Relaxed structures: P4mm PbTiO3(100) on I-42d MgGeP2(001)

2 cells of PbTiO3(100) on 1 of MgGeP2(001), with [011] along [100]; the film is strained by +4.3% and −1.7% in the plane and −1.0% along its normal. The learned potential PET-MAD placed the film on the substrate, for up to three pairs of terminations. DFT then relaxed up to 6 Å on each side of the interface, with the rest of the substrate held and the rest of the film rigid, and the same atoms of each slab alone.

The interface (7 Ge, 7 Mg, 30 O, 14 P, 10 Pb and 10 Ti atoms), relaxed in r2SCAN+rVV10:
78
Lattice="5.7457 0 0 0 5.7457 0 0 0 50.4" pbc="T T F"
P 1.785 5.027 6.544
Mg 2.581 3.058 7.835
Ge 0.434 5.415 8.187
P 4.481 4.212 9.223
P 1.267 1.479 9.327
Mg 2.942 0.008 10.572
Ge 5.731 2.866 10.685
P 1.465 4.161 11.936
P 4.308 1.596 11.985
Mg 0 0 13.286
Ge 2.873 2.873 13.286
P 1.61 1.436 14.609
P 4.136 4.309 14.609
Ge 2.873 0 15.933
Mg 0 2.873 15.933
P 4.309 1.263 17.256
P 1.436 4.483 17.256
Ge 0 0 18.579
Mg 2.873 2.873 18.579
P 1.348 1.359 19.916
P 4.457 4.327 19.909
Ge 0.007 2.83 21.11
Mg 2.813 5.637 21.43
P 4.236 1.718 22.41
P 1.135 4.059 22.806
Ge 3.511 3.437 23.777
Mg 5.639 0.315 24.049
P 1.495 2.359 24.133
O 5.074 0.422 25.9
Ti 1.231 2.504 26.642
O 2.253 1.023 26.699
O 5.183 3.492 26.657
O 2.362 3.891 26.732
Ti 4.06 4.915 26.653
Pb 1.291 5.432 28.425
Pb 4.111 2.242 28.546
O 3.919 5.3 28.472
O 0.74 2.192 28.552
O 2.334 0.866 30.416
Ti 1.181 2.364 30.432
O 2.362 3.731 30.361
O 5.201 0.854 30.516
O 5.206 3.729 30.466
Ti 4.078 5.194 30.46
O 0.847 2.271 32.362
Pb 4.201 2.418 32.361
O 3.72 5.144 32.362
Pb 1.329 5.291 32.361
O 2.322 0.851 34.289
O 5.186 0.87 34.29
Ti 1.197 2.345 34.287
O 2.313 3.743 34.29
O 5.195 3.724 34.289
Ti 4.07 5.218 34.287
O 0.847 2.271 36.219
Pb 4.201 2.418 36.217
O 3.72 5.144 36.219
Pb 1.329 5.291 36.217
O 2.322 0.851 38.146
O 5.186 0.87 38.147
Ti 1.197 2.345 38.143
O 2.313 3.743 38.147
O 5.195 3.724 38.146
Ti 4.07 5.218 38.143
Pb 4.216 2.357 40.021
Pb 1.344 5.23 40.021
O 0.834 2.296 40.053
O 3.707 5.169 40.053
O 2.3 0.828 42.014
O 5.174 0.918 42.02
Ti 1.182 2.319 42.044
O 5.173 3.7 42.014
O 2.301 3.79 42.02
Ti 4.055 5.192 42.044
Pb 4.346 2.313 43.796
Pb 1.473 5.186 43.796
O 0.839 2.312 43.864
O 3.712 5.185 43.864

The strained slab of P4mm PbTiO3(100) alone (30 O, 10 Pb and 10 Ti atoms), relaxed in r2SCAN+rVV10:
50
Lattice="5.7457 0 0 0 5.7457 0 0 0 30.72" pbc="T T F"
O 5.184 0.842 6.737
O 2.312 0.911 6.743
O 2.321 3.735 6.724
O 5.193 3.76 6.727
Ti 1.173 2.334 6.853
Ti 4.045 5.174 6.853
Pb 4.109 2.31 8.482
Pb 1.239 5.221 8.491
O 0.874 2.317 8.642
O 3.748 5.171 8.642
O 2.331 0.876 10.58
O 5.21 0.857 10.562
Ti 1.204 2.336 10.608
O 2.343 3.73 10.573
O 5.213 3.75 10.593
Ti 4.078 5.199 10.608
O 0.842 2.27 12.498
Pb 4.197 2.417 12.496
O 3.715 5.143 12.498
Pb 1.324 5.29 12.496
O 2.317 0.85 14.425
O 5.181 0.869 14.426
Ti 1.192 2.344 14.423
O 2.309 3.741 14.426
O 5.19 3.723 14.425
Ti 4.065 5.217 14.423
O 0.842 2.27 16.354
Pb 4.197 2.417 16.353
O 3.715 5.143 16.354
Pb 1.324 5.29 16.353
O 2.317 0.85 18.282
O 5.181 0.869 18.282
Ti 1.192 2.344 18.279
O 2.309 3.741 18.282
O 5.19 3.723 18.282
Ti 4.065 5.217 18.279
O 0.83 2.295 20.189
Pb 4.212 2.356 20.157
Pb 1.339 5.229 20.157
O 3.703 5.168 20.189
O 2.296 0.827 22.15
O 5.169 3.699 22.15
O 5.17 0.916 22.156
Ti 1.177 2.318 22.179
O 2.297 3.789 22.156
Ti 4.05 5.191 22.179
Pb 4.341 2.312 23.931
Pb 1.468 5.185 23.931
O 0.835 2.311 24
O 3.708 5.184 24

The interface (7 Ge, 7 Mg, 30 O, 14 P, 10 Pb and 10 Ti atoms), relaxed in r2SCAN+rVV10:
78
Lattice="5.7457 0 0 0 5.7457 0 0 0 50.4" pbc="T T F"
P 1.785 5.027 6.683
Mg 2.581 3.058 7.973
Ge 0.434 5.415 8.325
P 4.481 4.212 9.361
P 1.267 1.479 9.465
Mg 2.942 0.008 10.71
Ge 5.731 2.866 10.823
P 4.308 1.596 12.123
P 1.465 4.161 12.074
Mg 0 0 13.424
Ge 2.873 2.873 13.424
P 1.61 1.436 14.747
P 4.136 4.309 14.747
Ge 2.873 0 16.071
Mg 0 2.873 16.071
P 4.309 1.263 17.394
P 1.436 4.483 17.394
Ge 0 0 18.718
Mg 2.873 2.873 18.718
P 1.276 1.466 20.003
P 4.47 4.298 20.063
Mg 2.866 0.057 21.345
Ge 0.024 2.849 21.374
P 1.336 4.292 22.658
P 4.344 1.58 22.752
Ge 3.101 3.266 23.822
Mg 5.599 5.609 24.351
P 1.645 1.914 25.055
Pb 4.987 2.689 26.156
O 5.363 5.038 26.317
O 2.442 1.696 26.512
Pb 2.199 5.044 26.552
O 0.911 3.368 28.187
O 3.724 3.511 28.317
Ti 5.194 5.2 28.302
O 1.001 0.479 28.416
O 3.86 0.622 28.428
Ti 2.331 2.236 28.384
Pb 5.162 2.429 30.23
O 2.354 1.971 30.273
O 5.298 4.791 30.255
Pb 2.267 5.247 30.3
O 0.952 0.541 32.186
O 3.806 0.533 32.186
Ti 2.331 2.289 32.183
O 0.933 3.406 32.186
O 3.825 3.414 32.186
Ti 5.204 5.162 32.183
O 2.405 1.939 34.115
Pb 5.13 2.421 34.114
O 5.278 4.812 34.115
Pb 2.258 5.294 34.114
O 0.952 0.541 36.042
O 3.806 0.533 36.043
Ti 2.331 2.289 36.04
O 0.933 3.406 36.043
O 3.825 3.414 36.042
Ti 5.204 5.162 36.04
O 2.405 1.939 37.971
Pb 5.13 2.421 37.97
O 5.278 4.812 37.971
Pb 2.258 5.294 37.97
O 0.925 0.557 39.871
O 3.815 0.558 39.89
Ti 2.345 2.3 39.86
O 0.942 3.431 39.89
O 3.798 3.43 39.871
Ti 5.218 5.173 39.86
O 2.366 1.97 41.822
O 5.239 4.843 41.822
Pb 5.233 2.346 41.979
Pb 2.36 5.219 41.979
Ti 2.362 2.273 43.613
Ti 5.235 5.146 43.613
O 3.828 0.548 43.739
O 0.902 0.55 43.738
O 0.955 3.421 43.739
O 3.775 3.423 43.738

The strained slab of P4mm PbTiO3(100) alone (30 O, 10 Pb and 10 Ti atoms), relaxed in r2SCAN+rVV10:
50
Lattice="5.7457 0 0 0 5.7457 0 0 0 30.72" pbc="T T F"
O 2.63 1.967 6.73
O 4.997 4.84 6.728
Pb 5.07 2.572 6.767
Pb 2.557 5.443 6.767
O 0.931 0.638 8.5
Ti 2.337 2.299 8.547
O 0.96 3.514 8.486
Ti 5.276 5.173 8.549
O 3.732 0.475 8.652
O 3.901 3.349 8.654
O 2.369 1.965 10.526
O 5.296 4.835 10.526
Pb 5.185 2.448 10.564
Pb 2.344 5.325 10.56
O 0.967 0.568 12.441
O 3.821 0.559 12.442
Ti 2.345 2.315 12.438
O 0.948 3.432 12.442
O 3.839 3.441 12.441
Ti 5.218 5.188 12.438
O 2.419 1.965 14.37
Pb 5.145 2.447 14.369
O 5.292 4.838 14.37
Pb 2.272 5.32 14.369
O 0.967 0.568 16.297
O 3.821 0.559 16.298
Ti 2.345 2.315 16.295
O 0.948 3.432 16.298
O 3.839 3.441 16.297
Ti 5.218 5.188 16.295
O 2.419 1.965 18.227
Pb 5.145 2.447 18.225
O 5.292 4.838 18.227
Pb 2.272 5.32 18.225
O 0.94 0.584 20.126
O 3.83 0.584 20.146
Ti 2.359 2.326 20.116
O 0.957 3.457 20.146
O 3.813 3.457 20.126
Ti 5.232 5.199 20.116
O 2.38 1.996 22.077
O 5.253 4.869 22.077
Pb 5.247 2.372 22.234
Pb 2.374 5.245 22.234
Ti 2.376 2.299 23.868
Ti 5.249 5.172 23.868
O 0.916 0.576 23.993
O 3.842 0.574 23.994
O 0.969 3.447 23.994
O 3.789 3.449 23.993
